Relaxed structures: amorphous As39Sb6Se33Te22

A learned potential made each cell by melting and quenching, and set its density. DFT then relaxed only the atoms.

A cell of the glass (As31Sb5Se26Te17), relaxed in r2SCAN-D3:
79
Lattice="13.5131 0 0 0 13.5131 0 0 0 13.5131" pbc="T T T"
Te 11.223 5.711 0.357
Se 10.971 12.68 0.459
As 8.536 3.707 0.55
As 2.702 6.253 0.663
Sb 12.586 8.008 1.097
Te 3.52 1.154 1.218
As 3.713 8.439 1.333
As 6.186 3.791 1.426
Te 1.216 11.078 1.716
As 6.061 1.299 1.843
Se 8.801 9.656 1.862
Se 5.829 7.402 2.009
Se 0.989 6.416 2.375
Te 9.852 2.354 2.482
Te 0.259 2.5 2.537
As 2.827 3.152 2.772
Te 5.665 11.743 2.779
As 8.299 11.749 3.038
Sb 11.246 4.706 3.094
Te 10.639 8.601 3.302
As 2.421 12.703 3.415
Te 8.885 6.23 3.744
Se 12.124 12.901 3.839
As 13.266 10.765 3.916
Te 6.436 4.368 3.971
As 6.057 1.708 4.325
As 0.557 0.659 4.415
Te 4.674 10.077 5.024
Te 3.58 2.029 5.077
As 7.156 9.007 5.13
Sb 1.045 7.549 5.316
Se 8.44 11.048 5.307
Se 1.564 11.322 5.376
As 3.756 7.491 5.594
As 11.221 3.224 6.079
Te 0.975 4.901 6.326
Se 8.907 3.156 6.896
As 12.013 5.347 7.069
Se 10.793 8.695 7.089
Se 12.43 1.59 7.208
Se 7.095 8.372 7.447
As 9.126 6.963 7.46
Sb 10 13.494 7.471
Te 3.598 8.605 7.92
Te 0.819 8.806 7.897
Se 5.774 1.377 8.081
Se 11.912 11.776 8.14
As 4.408 12.798 8.199
Se 7.86 11.919 8.4
Se 5.449 4.957 8.536
Se 2.133 0.032 8.558
As 4.105 2.93 8.856
As 10.562 10.071 9.087
As 8.58 3.187 9.318
Se 12.269 4.874 9.41
Se 9.069 6.928 9.879
Te 9.965 1.092 10.062
As 4.719 6.425 10.288
As 10.124 4.815 10.439
Se 4.889 11.975 10.364
As 7.168 13.048 10.376
As 2.409 5.501 10.473
Sb 12.28 8.621 10.64
As 0.806 2.416 10.735
As 1.962 0.232 10.955
As 13.262 12.644 11.137
Se 4.513 2.498 11.189
Te 0.871 10.311 11.462
As 2.582 3.606 12.048
As 10.27 11.525 11.99
Se 1.478 6.91 12.192
Se 5.772 5.57 12.319
Se 12.641 2.241 12.435
Se 7.986 2.167 12.472
Te 7.724 11.446 12.48
Se 10.585 9.161 12.593
Se 4.638 9.146 12.728
As 6.545 7.72 13.21
As 13.156 0.044 13.453

A cell of the glass (As31Sb5Se26Te18), relaxed in r2SCAN-D3:
80
Lattice="13.5814 0 0 0 13.5814 0 0 0 13.5814" pbc="T T T"
Sb 12.7 12.396 0.085
Te 2.734 11.519 0.297
Se 8.833 12.661 0.312
Se 2.612 3.885 0.516
As 10.846 4.623 0.536
Te 8.601 6.078 0.517
Se 12.576 6.297 0.749
As 4.982 3.822 0.983
As 2.639 6.255 1.066
Se 5.028 6.183 1.516
Te 9.612 8.375 1.573
Se 5.563 9.705 1.576
As 2.553 9.53 2.035
Te 13.514 9.474 2.515
Te 3.524 12.996 2.548
Se 11.293 3.663 2.738
Te 7.398 2.617 2.834
Se 10.57 11.127 3.171
As 9.521 1.269 3.59
Te 7.565 12.971 3.641
Se 13.12 13.506 3.635
As 5.596 10.239 3.807
As 3.111 10.877 4.057
Se 4.07 2.913 4.176
Se 8.664 6.106 4.293
As 12.688 11.233 4.331
Se 5.81 7.889 4.448
As 2.351 6.1 4.52
As 10.546 4.659 4.842
Se 13.522 6.022 4.809
As 8.884 10.985 4.911
Sb 1.615 0.446 5.144
As 6.249 2.658 5.255
As 6.185 0.171 5.714
As 9.318 2.628 5.712
Te 0.563 2.963 5.813
As 0.029 8.25 5.776
As 2.947 4.115 5.977
Se 2.442 8.01 6.061
Se 9.989 12.688 6.32
As 8.727 6.639 6.649
As 6.54 7.881 6.737
Te 10.274 8.805 6.853
Se 5.466 5.724 7.186
Te 11.08 1.857 7.398
Se 0.804 12.794 7.371
As 7.988 13.325 7.507
Se 6.897 11.175 7.751
Sb 3.336 12.591 7.912
Se 3.984 1.614 8.103
Te 12.555 7.915 8.248
Te 1.705 6.141 8.583
Se 7.165 3.125 9.098
As 4.304 5.841 9.29
As 5.787 1.165 9.654
As 4.986 8.193 9.815
Sb 8.378 10.378 9.814
Te 7.575 7.687 9.957
As 12.894 3.091 10.293
Te 10.657 4.632 10.429
Se 3.059 12.272 10.489
Te 10.725 0.201 10.632
As 8.992 2.592 10.599
As 1.099 0.08 10.651
Se 1.006 4.785 10.721
Te 12.818 11.728 10.824
As 4.491 1.942 11.634
Se 6.578 11.002 11.596
Sb 12.304 7.419 12.007
As 7.363 13.228 12.084
As 5.841 3.969 12.198
As 2.722 6.889 12.197
Se 4.779 8.075 12.207
Te 1.099 8.955 12.196
Se 13.193 2.642 12.658
Se 7.935 2.929 12.798
Te 10.467 9.507 12.759
As 1.056 0.616 13.088
Se 5.357 0.372 13.244
As 10.636 0.635 13.243

A cell of the glass (As31Sb5Se26Te17), relaxed in r2SCAN-D3:
79
Lattice="13.5131 0 0 0 13.5131 0 0 0 13.5131" pbc="T T T"
As 12.312 0.544 0.111
Te 8.182 2.018 0.201
Te 5.98 11.839 0.244
As 3.529 13.013 0.153
Te 9.276 10.653 0.726
Se 1.058 0.79 0.821
Te 2.925 4.671 0.827
Se 3.603 8.515 1.298
As 10.145 5.37 1.43
Te 12.667 6.003 1.633
As 11.331 9.489 1.886
As 1.138 11.155 1.949
As 4.094 0.939 2.139
Te 11.445 2.048 2.166
As 1.483 8.751 2.427
As 6.189 13.123 2.453
Te 8.707 0.717 2.567
Se 12.45 11.425 2.837
As 7.028 6.715 3.016
Te 7.728 10.115 2.993
Se 6.487 4.391 3.097
As 9.456 6.622 3.463
Se 0.924 3.32 3.565
As 13.368 1.175 3.821
As 5.031 11.52 3.961
Se 3.214 13.262 4.038
Se 3.448 5.704 4.482
Sb 3.247 3.122 4.784
Te 2.497 9.283 4.774
Se 9.702 4.66 4.853
Te 9.239 11.322 4.935
As 7.5 3.713 5.146
Sb 1.283 6.8 5.337
Te 6.595 7.593 5.454
Se 12.192 1.439 5.96
Te 10.649 8.909 6.151
As 7.084 0.2 6.309
As 5.893 11.547 6.377
Sb 13.311 3.703 6.631
As 6.42 5.317 6.737
Se 2.221 2.84 7.116
As 3.845 12.787 7.146
Se 5.139 1.31 7.304
Te 11.259 11.098 7.645
Se 9.209 2.56 7.742
Se 1.993 6.57 7.81
Se 11.821 7.071 7.826
As 8.522 5.881 7.941
As 0.857 10.131 7.903
As 8.692 0.247 8.266
Te 3.363 9.501 8.608
As 0.266 7.866 8.902
Se 12.578 3.726 9.142
Se 7.457 7.54 9.281
As 4.091 11.869 9.434
As 8.69 3.974 9.622
Se 1.455 1.177 9.749
As 12.527 1.448 9.919
Te 6.117 3.589 9.937
Te 7.416 11.11 9.883
Se 0.235 11.222 9.99
As 7.187 0.254 10.238
Te 10.136 10.719 10.18
Se 2.693 4.579 10.441
As 2.06 12.544 10.761
Sb 6.084 6.252 11.097
Se 11.184 6.295 11.615
Se 9.066 0.654 11.7
Se 5.447 8.817 11.943
Se 12.134 2.445 12.124
As 3.504 5.875 12.186
Se 4.201 1.34 12.259
Sb 1.918 2.7 12.381
As 3.182 8.479 12.443
Se 7.786 5.384 12.834
As 13.038 7.149 12.818
As 12.121 9.484 13.048
As 9.496 7.024 13.199
Se 0.582 10.818 13.163

A cell of the glass (As31Sb5Se27Te18), relaxed in r2SCAN-D3:
81
Lattice="13.6399 0 0 0 13.6399 0 0 0 13.6399" pbc="T T T"
Se 0.36 6.66 0.039
As 10.981 4.48 0.073
Te 2.961 5.086 0.409
As 9.835 1.081 0.641
Te 5.378 3.618 0.658
Sb 12.999 8.849 0.67
Te 11.167 11.957 0.72
Se 4.688 10.373 0.828
Se 8.99 3.422 0.905
As 3.72 8.066 1.151
Te 10.316 8.155 1.441
As 6.805 9.392 1.403
As 13.09 1.057 1.56
Se 6.689 12.861 1.601
Se 13.452 3.45 2.036
Sb 4.243 0.247 2.062
Se 5.777 7.354 2.207
As 8.327 0.649 2.61
Te 0.96 11.237 3.016
Te 4.825 2.716 3.173
As 10.747 5.579 3.221
Te 1.136 0.317 3.479
As 9.083 12.114 3.57
As 11.44 7.86 3.783
As 8.32 5.661 3.941
As 5.58 10.66 4.219
As 0.199 3.434 4.381
Se 1.487 5.404 4.449
Se 11.256 12.615 4.747
Te 4.415 12.941 4.746
Se 3.871 9.093 4.848
Sb 10.071 2.324 4.888
As 9.47 8.882 4.973
Se 7.923 3.668 5.255
Se 11.659 4.406 5.279
As 12.439 10.52 5.363
Sb 2.081 10.769 5.677
As 7.903 12.832 5.711
Se 8.489 6.934 5.957
Se 4.479 5.644 6.363
As 6.885 10.667 6.356
Te 2.992 2.349 6.496
Se 0.865 8.469 6.482
As 2.241 4.924 6.756
Se 10.78 9.578 6.868
As 10.1 12.723 6.924
Te 0.797 0.878 7.2
Se 10.293 1.48 7.289
Sb 4.996 7.77 7.964
Te 5.175 11.854 7.968
Te 12.659 4.98 8.381
Se 10.085 5.03 8.502
As 1.261 9.376 8.68
As 5.49 4.145 9.013
As 2.619 7.411 9.3
Te 8.599 10.174 9.332
Se 6.333 6.295 9.666
As 1.021 1.27 9.833
As 3.39 0.5 9.932
Se 3.215 4.295 9.91
Te 12.767 8.343 9.973
Te 5.965 10.267 10.203
Se 13.562 12.871 10.432
Se 9.053 0.412 10.467
As 9.481 4.081 10.612
As 10.068 11.879 10.723
Se 6.153 2.901 11.049
Te 13.17 5.522 11.058
As 3.807 2.469 11.415
Se 2.984 8.432 11.442
Te 11.616 2.882 11.606
Se 3.285 12.604 11.773
Se 12.415 9.952 11.967
As 9.925 6.044 12.075
Te 7.561 8.555 12.585
As 0.986 12.665 12.562
As 8.05 0.267 12.685
As 4.374 6.934 12.672
As 8.983 11.602 12.947
Se 7.701 6.032 13.018
Se 1 1.333 13.336

A cell of the glass (As32Sb4Se27Te18), relaxed in r2SCAN-D3:
81
Lattice="13.629 0 0 0 13.629 0 0 0 13.629" pbc="T T T"
As 8.512 5.404 0.404
Se 11.74 1.634 0.572
As 6.476 2.062 0.629
Se 8.68 2.998 0.565
Se 1.853 1.862 0.729
As 2.015 9.75 0.838
Se 11.382 7.331 1.312
As 0.05 0.433 1.368
Se 4.946 12.639 1.403
Te 5.016 3.991 1.666
Te 1.479 5.859 1.685
As 7.188 11.792 1.69
Se 8.103 0.219 2.57
Te 11.241 4.494 2.681
Se 2.267 11.39 2.651
Te 4.338 7.807 3.059
As 13.535 11.357 3.135
Se 4.012 2.226 3.195
Te 7.016 8.319 3.35
Sb 10.962 8.903 3.393
Se 13.338 1.261 3.628
As 13.363 5.892 3.578
As 9.966 12.897 3.765
As 6.65 10.867 3.966
As 9.362 5.541 4.306
Se 13.354 9.274 4.329
As 5.861 2.158 4.787
Se 1.017 4.386 4.975
Se 8.798 11.14 5.018
As 13.542 12.954 5.053
Se 10.654 7.219 5.371
As 2.382 13.057 5.43
Se 5.618 5.293 5.497
As 3.906 6.973 5.527
As 11.05 2.558 5.624
Se 5.697 13.609 5.75
Se 9.691 0.577 5.766
As 4.345 3.413 6.288
As 9.065 3.906 6.296
As 5.306 8.788 6.474
Te 2.369 10.676 6.589
As 13.539 4.905 7.011
As 7.159 7.329 7.315
Se 2.248 0.857 7.36
As 13.532 10.605 7.503
Se 12.358 2.381 7.693
Te 0.501 8.04 7.956
As 7.168 11.089 8.115
Sb 4.723 0.449 8.215
Se 9.82 5.062 8.246
Se 8.527 9.095 8.337
Se 5.449 2.968 8.383
Se 1.739 5.131 8.384
As 4.15 8.452 8.643
Se 9.707 0.079 9.104
Se 5.704 6.635 9.156
As 11.317 3.596 9.561
Te 5.125 10.616 9.73
Te 12.261 7.612 9.897
Te 0.093 11.641 9.906
As 7.859 12.439 10.095
As 2.391 3.1 10.25
As 9.741 1.944 10.671
Se 0.287 2.189 10.872
As 1.85 10.101 10.941
As 8.111 7.177 11.044
As 9.496 10.901 11.159
Te 3.747 0.897 11.401
Te 6.282 1.896 11.649
Sb 11.548 0.385 11.909
Se 2.674 4.715 12.038
Te 10.209 5.73 12.031
Te 0.271 8.033 12.181
Te 6.406 5.779 12.491
Te 8.015 9.289 12.632
As 4.545 11.633 12.842
As 2.015 11.643 12.882
Se 9.696 12.484 12.985
Sb 0.548 3.819 13.25
Te 11.899 9.49 13.451
Te 4.422 9.047 13.562

A cell of the glass (As31Sb5Se26Te17), relaxed in r2SCAN-D3:
79
Lattice="13.5131 0 0 0 13.5131 0 0 0 13.5131" pbc="T T T"
As 3.979 1.627 0.263
As 0.983 6.977 0.524
As 11.153 9.063 0.872
Te 12.222 1.83 1.384
Te 8.884 6.765 1.384
Te 10.243 13.412 1.533
Se 3.171 6.785 1.552
As 13.144 10.397 1.7
Te 12.776 5.438 1.892
Te 1.157 13.268 1.924
Se 6.226 12.516 1.992
As 5.77 1.408 2.056
As 2.354 2.103 2.112
Te 3.367 9.335 2.15
Se 9.736 10.057 2.502
As 6.652 6.878 2.861
As 11.495 11.682 3.061
As 9.982 4.055 3.299
Se 6.217 4.562 3.283
As 10.702 6.417 3.28
Se 4.061 1.705 3.743
Se 0.042 9.212 3.785
Se 2.851 11.912 3.827
As 8.034 4.256 4.832
As 0.712 11.361 4.848
Se 7.792 1.851 4.935
Se 7.758 7.573 4.887
As 11.279 1.231 5.272
Se 11.203 3.646 5.34
Se 3.999 7.038 5.388
Te 0.376 1.101 5.602
As 3.492 4.675 5.678
As 4.044 10.4 5.698
Te 8.517 11.465 5.956
Se 1.172 5.112 6.145
Te 5.401 12.476 6.443
As 6.007 7.453 6.637
Te 11.139 10.836 6.69
As 1.971 10.784 7
Se 1.104 8.549 7.155
Te 8.141 1.667 7.46
Sb 0.375 3.118 7.589
Se 6.372 5.232 7.637
As 10.788 1.351 7.711
Se 11.598 6.668 7.795
As 6.91 10.999 7.99
As 4.06 4.719 8.111
As 9.267 6.373 8.348
Se 4.612 2.399 8.522
Sb 2.287 1.225 8.739
As 10.949 12.531 8.671
As 1.886 7.427 9.156
Se 13.313 12.464 9.216
As 11.606 8.608 9.26
Se 4.207 7.967 9.487
Se 9.234 8.375 9.704
Te 7.884 12.767 9.889
Se 9.528 4.708 10.114
Te 3.951 11.883 10.077
Te 13.226 5.155 10.704
Sb 7.097 4.267 10.94
Se 1.126 8.756 11.027
Se 10.999 1.024 11.245
Se 1.531 1.885 11.181
As 5.573 13.445 11.162
As 12.546 7.592 11.377
As 3.362 4.73 11.574
Sb 13.344 13.432 11.685
As 4.282 7.109 11.833
Se 6.636 6.675 11.964
Te 11.053 10.638 12.124
As 8.926 12.083 12.536
Sb 10.869 3.181 12.725
As 1.219 4.797 12.847
Se 7.417 10.213 12.896
Te 8.105 2.778 13.15
Te 3.304 10.579 13.225
As 5.679 11.812 13.262
Se 4.682 3.928 13.449
